Relaxed structures: Cccm SrGa2Te4(010) on F-43m BeS(111)B

1 cell of SrGa2Te4(010) on 8 of BeS(111)B, with [100] along [10-1]; the film is strained by +2.3% and +1.7% in the plane and −1.1% along its normal. The learned potential PET-MAD placed the film on the substrate, for up to three pairs of terminations. DFT then relaxed up to 6 Å on each side of the interface, with the rest of the substrate held and the rest of the film rigid, and the same atoms of each slab alone.

The interface (64 Be, 16 Ga, 64 S, 8 Sr and 32 Te atoms), relaxed in r2SCAN+rVV10:
184
Lattice="6.8798 0 0 0 11.9161 0 0 0 57.6" pbc="T T F"
Be 1.72 1.104 6.673
Be 0.097 3.919 6.672
Be 3.347 3.92 6.673
Be 5.16 7.062 6.673
Be 3.537 9.877 6.672
Be 6.787 9.878 6.673
S 3.503 1.951 6.757
S 6.819 1.952 6.758
S 1.722 5.04 6.758
S 5.163 4.966 6.778
S 0.063 7.909 6.757
S 3.379 7.91 6.758
S 1.723 10.924 6.778
S 5.162 10.998 6.758
Be 3.446 1.982 8.859
Be 6.879 1.982 8.86
Be 1.723 4.965 8.859
Be 5.162 4.963 8.949
Be 0.006 7.94 8.859
Be 3.439 7.94 8.86
Be 1.722 10.921 8.949
Be 5.163 10.923 8.859
S 3.446 0 9.593
S 6.879 0.001 9.593
S 1.723 2.977 9.599
S 5.162 2.973 9.594
S 0.006 5.958 9.593
S 3.439 5.959 9.593
S 1.722 8.931 9.594
S 5.163 8.935 9.599
Be 0 0 11.692
Be 3.44 0 11.692
Be 1.72 2.979 11.692
Be 5.16 2.979 11.692
Be 0 5.958 11.692
Be 3.44 5.958 11.692
Be 1.72 8.937 11.692
Be 5.16 8.937 11.692
S 1.72 0.993 12.395
S 5.16 0.993 12.395
S 0 3.972 12.395
S 3.44 3.972 12.395
S 1.72 6.951 12.395
S 5.16 6.951 12.395
S 0 9.93 12.395
S 3.44 9.93 12.395
Be 1.72 0.993 14.501
Be 5.16 0.993 14.501
Be 0 3.972 14.501
Be 3.44 3.972 14.501
Be 1.72 6.951 14.501
Be 5.16 6.951 14.501
Be 0 9.93 14.501
Be 3.44 9.93 14.501
S 0 1.986 15.203
S 3.44 1.986 15.203
S 1.72 4.965 15.203
S 5.16 4.965 15.203
S 0 7.944 15.203
S 3.44 7.944 15.203
S 1.72 10.923 15.203
S 5.16 10.923 15.203
Be 0 1.986 17.31
Be 3.44 1.986 17.31
Be 1.72 4.965 17.31
Be 5.16 4.965 17.31
Be 0 7.944 17.31
Be 3.44 7.944 17.31
Be 1.72 10.923 17.31
Be 5.16 10.923 17.31
S 0 0 18.012
S 3.44 0 18.012
S 1.72 2.979 18.012
S 5.16 2.979 18.012
S 0 5.958 18.012
S 3.44 5.958 18.012
S 1.72 8.937 18.012
S 5.16 8.937 18.012
Be 0 0 20.118
Be 3.44 0 20.118
Be 1.72 2.979 20.118
Be 5.16 2.979 20.118
Be 0 5.958 20.118
Be 3.44 5.958 20.118
Be 1.72 8.937 20.118
Be 5.16 8.937 20.118
S 1.72 0.993 20.821
S 5.16 0.993 20.821
S 0 3.972 20.821
S 3.44 3.972 20.821
S 1.72 6.951 20.821
S 5.16 6.951 20.821
S 0 9.93 20.821
S 3.44 9.93 20.821
Be 1.72 0.982 22.934
Be 5.151 0.992 22.927
Be 3.437 3.976 22.934
Be 6.878 3.977 22.934
Be 1.69 6.941 22.901
Be 5.189 6.94 22.905
Be 0.006 9.924 22.943
Be 3.43 9.965 22.902
S 3.439 7.944 23.462
S 6.876 1.983 23.601
S 1.723 4.983 23.632
S 5.153 4.978 23.641
S 5.154 10.92 23.614
S 3.434 1.996 23.661
S 0.002 7.928 23.68
S 1.72 10.918 23.658
Be 3.434 7.931 25.44
Be 6.879 1.935 25.682
Be 1.729 5.028 25.736
Be 5.138 5.032 25.748
Be 5.134 10.94 25.711
Be 3.42 1.939 25.778
Be 0.006 7.894 25.832
Be 1.738 10.91 25.808
S 5.1 8.889 26.418
S 3.438 0.007 26.499
S 1.678 3.037 26.46
S 5.185 3.014 26.471
S 3.44 6.082 26.51
S 1.794 8.869 26.457
S 6.871 11.891 26.461
S 6.874 5.872 26.592
Be 0.006 3.916 27.406
Be 3.462 8.011 27.545
Sr 5.179 0.213 28.851
Te 6.81 3.058 29.68
Te 3.567 9.163 29.661
Te 0.073 6.962 31.449
Ga 1.784 3.213 31.521
Te 3.415 5.243 31.462
Ga 1.704 8.994 31.505
Te 3.461 1.175 31.593
Te 0.016 11.026 31.573
Ga 5.098 3.276 31.725
Ga 5.264 8.924 31.722
Te 0.094 3.138 33.567
Te 3.383 9.069 33.561
Sr 1.732 0.144 34.42
Sr 1.738 6.104 34.419
Te 3.355 3.123 35.309
Te 0.115 9.081 35.31
Ga 5.189 3.124 37.204
Ga 5.16 9.082 37.205
Te 0.014 1.083 37.311
Te 0.015 5.166 37.307
Te 3.455 7.039 37.31
Te 3.457 11.126 37.307
Ga 1.72 3.124 37.416
Ga 1.751 9.083 37.415
Te 3.554 3.125 39.311
Te 6.796 9.083 39.31
Sr 5.171 0.144 40.199
Sr 5.178 6.104 40.198
Te 6.795 3.123 41.088
Te 3.554 9.081 41.088
Ga 1.749 3.124 42.983
Ga 1.72 9.082 42.983
Te 3.454 1.083 43.089
Te 3.455 5.166 43.085
Te 0.015 7.039 43.089
Te 0.017 11.126 43.085
Ga 5.16 3.124 43.194
Ga 5.191 9.083 43.193
Te 0.114 3.125 45.089
Te 3.356 9.083 45.089
Sr 1.732 0.144 45.977
Sr 1.738 6.104 45.976
Te 3.476 3.096 46.855
Te 0.001 9.106 46.854
Te 0.179 5.058 48.743
Te 3.294 7.14 48.748
Ga 5.304 2.997 48.759
Ga 5.046 9.201 48.754
Te 0.156 1.051 48.966
Ga 1.893 3.02 48.975
Ga 1.583 9.184 48.974
Te 3.32 11.149 48.956
Te 3.706 3.145 50.906
Te 6.646 9.053 50.9
Sr 5.18 6.099 50.994

The strained slab of Cccm SrGa2Te4(010) alone (16 Ga, 8 Sr and 32 Te atoms), relaxed in r2SCAN+rVV10:
56
Lattice="6.8798 0 0 0 11.9161 0 0 0 35.84" pbc="T T F"
Sr 5.169 0.141 7.057
Te 6.657 3.094 7.206
Te 3.687 9.101 7.206
Ga 1.591 3.207 9.126
Te 3.32 5.177 9.133
Te 0.144 7.019 9.132
Ga 1.872 8.99 9.125
Ga 5.059 3.24 9.346
Ga 5.285 8.957 9.345
Te 3.321 1.186 9.364
Te 0.142 11.012 9.36
Te 0.008 3.15 11.246
Te 3.455 9.052 11.244
Sr 1.727 0.143 12.141
Sr 1.733 6.103 12.14
Te 3.35 3.122 13.03
Te 0.11 9.08 13.03
Ga 5.184 3.123 14.924
Ga 5.155 9.081 14.925
Te 0.009 1.082 15.031
Te 0.01 5.165 15.027
Te 3.45 7.038 15.03
Te 3.452 11.125 15.027
Ga 1.715 3.123 15.136
Ga 1.747 9.082 15.135
Te 3.55 3.124 17.031
Te 6.791 9.082 17.03
Sr 5.167 0.143 17.919
Sr 5.173 6.103 17.918
Te 6.79 3.122 18.808
Te 3.55 9.08 18.808
Ga 1.744 3.123 20.703
Ga 1.715 9.081 20.703
Te 3.449 1.082 20.809
Te 3.45 5.165 20.806
Te 0.01 7.038 20.809
Te 0.012 11.125 20.806
Ga 5.155 3.123 20.915
Ga 5.186 9.082 20.913
Te 0.11 3.124 22.81
Te 3.351 9.082 22.809
Sr 1.727 0.143 23.698
Sr 1.733 6.103 23.697
Te 3.471 3.095 24.575
Te 6.876 9.105 24.574
Ga 5.299 2.996 26.479
Te 0.174 5.057 26.463
Te 3.289 7.139 26.468
Ga 5.042 9.2 26.474
Te 0.152 1.05 26.686
Ga 1.889 3.019 26.695
Ga 1.578 9.182 26.694
Te 3.315 11.148 26.677
Te 3.702 3.144 28.627
Te 6.641 9.052 28.621
Sr 5.175 6.098 28.714

The interface (64 Be, 16 Ga, 64 S, 8 Sr and 32 Te atoms), relaxed in r2SCAN+rVV10:
184
Lattice="6.8798 0 0 0 11.9161 0 0 0 60.48" pbc="T T F"
S 3.459 2.033 6.822
S 0.019 7.991 6.822
Be 3.447 1.997 8.696
Be 0.007 7.955 8.696
Be 0.004 2.036 9.423
Be 1.678 4.935 9.422
Be 5.21 4.938 9.424
Be 3.444 7.994 9.423
Be 1.77 10.896 9.424
Be 5.118 10.893 9.422
S 3.444 5.955 9.637
S 0.004 11.913 9.637
S 3.445 0.038 9.694
S 1.755 2.959 9.707
S 5.135 2.96 9.706
S 0.005 5.996 9.694
S 1.695 8.918 9.706
S 5.195 8.917 9.707
Be 1.723 2.978 11.857
Be 5.165 2.978 11.856
Be 0.004 5.957 11.851
Be 3.443 5.956 11.875
Be 1.726 8.936 11.856
Be 5.163 8.935 11.857
Be 0.003 11.914 11.875
Be 3.444 11.915 11.851
S 1.722 0.99 12.514
S 5.165 0.99 12.514
S 0.005 3.972 12.525
S 3.444 3.972 12.515
S 1.725 6.949 12.514
S 5.162 6.948 12.514
S 0.005 9.93 12.515
S 3.445 9.93 12.525
Be 1.72 0.993 14.64
Be 5.16 0.993 14.64
Be 0 3.972 14.64
Be 3.44 3.972 14.64
Be 1.72 6.951 14.64
Be 5.16 6.951 14.64
Be 0 9.93 14.64
Be 3.44 9.93 14.64
S 0 1.986 15.342
S 3.44 1.986 15.342
S 1.72 4.965 15.342
S 5.16 4.965 15.342
S 0 7.944 15.342
S 3.44 7.944 15.342
S 1.72 10.923 15.342
S 5.16 10.923 15.342
Be 0 1.986 17.449
Be 3.44 1.986 17.449
Be 1.72 4.965 17.449
Be 5.16 4.965 17.449
Be 0 7.944 17.449
Be 3.44 7.944 17.449
Be 1.72 10.923 17.449
Be 5.16 10.923 17.449
S 0 0 18.151
S 3.44 0 18.151
S 1.72 2.979 18.151
S 5.16 2.979 18.151
S 0 5.958 18.151
S 3.44 5.958 18.151
S 1.72 8.937 18.151
S 5.16 8.937 18.151
Be 0 0 20.257
Be 3.44 0 20.257
Be 1.72 2.979 20.257
Be 5.16 2.979 20.257
Be 0 5.958 20.257
Be 3.44 5.958 20.257
Be 1.72 8.937 20.257
Be 5.16 8.937 20.257
S 1.72 0.993 20.959
S 5.16 0.993 20.959
S 0 3.972 20.959
S 3.44 3.972 20.959
S 1.72 6.951 20.959
S 5.16 6.951 20.959
S 0 9.93 20.959
S 3.44 9.93 20.959
Be 1.72 0.993 23.066
Be 5.16 0.993 23.066
Be 0 3.972 23.066
Be 3.44 3.972 23.066
Be 1.72 6.951 23.066
Be 5.16 6.951 23.066
Be 0 9.93 23.066
Be 3.44 9.93 23.066
S 0 1.986 23.768
S 3.44 1.986 23.768
S 1.72 4.965 23.768
S 5.16 4.965 23.768
S 0 7.944 23.768
S 3.44 7.944 23.768
S 1.72 10.923 23.768
S 5.16 10.923 23.768
Be 3.437 1.99 25.883
Be 6.867 1.973 25.895
Be 1.738 4.968 25.878
Be 5.135 4.956 25.878
Be 3.432 7.924 25.874
Be 6.871 7.95 25.857
Be 1.692 10.958 25.882
Be 5.161 10.956 25.883
S 6.863 0.006 26.577
S 1.698 2.997 26.583
S 5.166 2.99 26.626
S 6.869 5.943 26.559
S 3.443 5.959 26.555
S 1.723 8.961 26.564
S 5.133 8.955 26.553
S 3.423 11.907 26.607
Be 2.044 2.795 28.632
Be 6.851 6.357 28.573
Be 5.495 8.748 28.563
Be 1.34 8.773 28.578
Be 6.847 0.052 28.713
Be 3.397 0.436 28.668
Be 4.787 2.775 28.706
Be 3.475 5.907 28.666
S 1.745 6.947 29.34
S 5.144 6.98 29.439
S 1.658 1.03 29.47
S 5.134 0.974 29.505
S 3.399 4.005 29.487
S 6.836 9.934 29.45
Sr 0.502 7.585 31.936
Te 6.205 4.45 32.113
Te 2.374 10.384 32.213
Ga 4.31 4.424 33.987
Te 5.833 0.623 34.058
Te 2.614 2.43 34.057
Ga 4.119 10.562 34.148
Te 2.597 6.459 34.175
Ga 0.898 4.391 34.261
Ga 0.687 10.609 34.312
Te 5.832 8.559 34.45
Te 5.894 4.511 36.115
Te 2.483 10.54 36.232
Sr 4.154 1.565 37.085
Sr 4.147 7.521 37.086
Te 2.53 4.542 37.976
Te 5.771 10.5 37.975
Ga 0.696 4.542 39.87
Ga 0.725 10.501 39.87
Te 2.431 0.626 39.973
Te 5.87 2.5 39.976
Te 5.872 6.586 39.973
Te 2.43 8.46 39.976
Ga 4.167 4.543 40.081
Ga 4.136 10.501 40.082
Te 2.332 4.544 41.976
Te 5.97 10.502 41.977
Sr 0.714 1.565 42.864
Sr 0.708 7.521 42.865
Te 5.97 4.542 43.754
Te 2.331 10.5 43.754
Ga 4.136 4.542 45.649
Ga 4.165 10.501 45.648
Te 5.871 0.626 45.751
Te 2.431 2.5 45.755
Te 2.433 6.586 45.751
Te 5.87 8.46 45.755
Ga 0.727 4.543 45.859
Ga 0.696 10.501 45.86
Te 5.772 4.544 47.754
Te 2.53 10.502 47.755
Sr 4.154 1.565 48.642
Sr 4.147 7.521 48.643
Te 2.417 4.566 49.52
Te 5.892 10.473 49.521
Te 2.595 0.519 51.409
Te 5.71 2.601 51.413
Ga 0.583 4.661 51.42
Ga 0.84 10.374 51.424
Ga 3.999 4.644 51.64
Te 5.736 6.609 51.622
Te 2.572 8.428 51.632
Ga 4.309 10.396 51.64
Te 2.182 4.514 53.566
Te 6.122 10.522 53.572
Sr 0.716 1.559 53.659
